Relaxed surfaces of Ca3InSn3 (P-1)

Miller indices refer to the conventional cell with roughly a = 6.5 Å, b = 4.8 Å, c = 15.1 Å, alpha = 88.1°, beta = 104.8°, gamma = 64.9°. A slab's termination, or an adsorbate's site, needn't be the most stable one. Unless it was free, the lattice is the bulk crystal's, which may come from another functional.

A (120) slab (30 Ca, 10 In and 30 Sn atoms), relaxed in r2SCAN+rVV10:
70
Lattice="11.7561 0 0 -4.4772 14.3912 0 0 0 24.9562" pbc="T T F"
In 1.29 5.701 7.324
In 6.137 8.817 7.328
Sn 8.184 6.583 7.501
Sn -0.749 7.939 7.492
Sn 1.043 1.096 7.745
Ca 4.699 5.75 7.701
Ca 2.727 8.765 7.705
Sn 6.381 13.421 7.748
Sn -0.526 3.436 7.769
Ca 7.973 3.382 7.803
Ca -0.546 11.141 7.802
Sn 7.953 11.083 7.775
Ca 4.261 1.17 7.852
Ca 3.163 13.344 7.853
Sn 6.99 1.17 10.023
Sn 5.062 3.396 9.989
Ca -1.3 5.598 9.962
In 6.941 5.708 10.049
In 0.482 8.803 10.049
Ca 8.729 8.917 9.965
Sn 2.359 11.122 9.993
Sn 0.434 13.349 10.029
Ca 10.304 1.215 10.115
Ca 1.809 3.308 10.115
Sn 2.408 6.529 10.119
Sn 5.018 7.985 10.118
Ca 5.614 11.209 10.12
Ca -2.879 13.305 10.112
Sn 1.088 1.151 12.475
Ca 4.423 1.173 12.479
Ca 7.65 3.274 12.475
Sn -0.827 3.37 12.481
Ca 4.567 5.531 12.478
In 0.913 5.723 12.479
Sn 8.32 6.468 12.476
Sn -0.893 8.051 12.48
In 6.515 8.796 12.477
Ca 2.86 8.988 12.479
Sn 8.255 11.149 12.476
Ca -0.222 11.244 12.481
Ca 3.005 13.346 12.477
Sn 6.34 13.367 12.481
Ca 10.307 1.213 14.844
Ca 1.814 3.31 14.837
Sn 2.409 6.534 14.839
Sn 5.02 7.99 14.838
Ca 5.618 11.21 14.841
Ca -2.876 13.303 14.841
Sn 6.994 1.17 14.927
In 6.946 5.716 14.908
In 0.487 8.81 14.907
Sn 0.438 13.348 14.933
Sn 5.069 3.397 14.963
Ca -1.302 5.601 14.991
Ca 8.728 8.92 14.994
Sn 2.366 11.123 14.967
Ca 4.264 1.175 17.103
Ca 3.166 13.349 17.104
Sn 1.047 1.097 17.208
Sn -0.525 3.436 17.181
Ca 7.974 3.378 17.154
Ca -0.546 11.136 17.154
Sn 7.954 11.083 17.187
Sn 6.385 13.423 17.211
Ca 4.701 5.753 17.251
Ca 2.728 8.768 17.255
Sn 8.177 6.579 17.464
Sn -0.757 7.936 17.456
In 1.291 5.701 17.628
In 6.137 8.818 17.632

A (-113) slab (24 Ca, 8 In and 24 Sn atoms), relaxed in r2SCAN+rVV10 with the first 18 atoms held:
56
Lattice="9.4287 0 0 -4.4267 15.3319 0 0 0 26.3116" pbc="T T F"
Sn 8.179 1.793 11.413
Ca -3.414 14.738 11.634
Ca 4.666 1.627 11.874
Sn 2.502 14.572 12.095
Sn 3.533 8.696 12.565
Sn -1.904 12.064 12.713
Ca 0.337 9.681 12.963
Ca 1.023 3.441 13.117
In -1.366 5.932 13.125
In 6.368 9.4 13.187
Ca 3.979 11.891 13.195
Ca 4.665 5.651 13.349
Sn 6.906 3.268 13.599
Sn 1.469 6.636 13.747
Sn 2.5 0.76 14.216
Ca 0.336 13.705 14.437
Ca 8.416 0.594 14.678
Sn -3.177 13.539 14.899
In 0.969 7.961 7.6
Ca 3.009 5.396 7.671
Ca 7.093 7.651 7.836
Sn -0.194 5.289 7.958
Sn 3.865 8.577 7.954
Sn 4.427 2.709 8.611
Ca 6.483 0.323 8.963
Ca 1.12 2.592 9.192
Sn 3.25 0.15 9.323
Sn -0.383 9.747 9.544
Sn 3.574 12.946 9.901
Ca 6.823 4.45 10.143
In 2.548 10.198 10.102
Ca 5.911 10.684 10.117
In 4.459 6.985 10.327
Ca 0.206 12.846 10.366
Ca 1.062 6.689 10.641
Sn 3.3 4.323 10.828
Sn -2.113 7.74 11.01
Sn 7.115 7.592 15.301
Sn 1.702 11.009 15.484
Ca 3.94 8.642 15.671
Ca 4.796 2.486 15.946
In 0.543 8.347 15.985
Ca -0.909 4.648 16.195
In 2.454 5.134 16.21
Ca -1.821 10.882 16.168
Sn 1.428 2.386 16.411
Sn 5.385 5.585 16.768
Sn 1.752 15.182 16.988
Ca 3.881 12.74 17.12
Ca -1.481 15.009 17.348
Sn 0.574 12.623 17.7
Sn 1.137 6.755 18.358
Sn 5.196 10.043 18.354
Ca -2.091 7.68 18.475
Ca 1.993 9.936 18.641
In 4.033 7.371 18.712
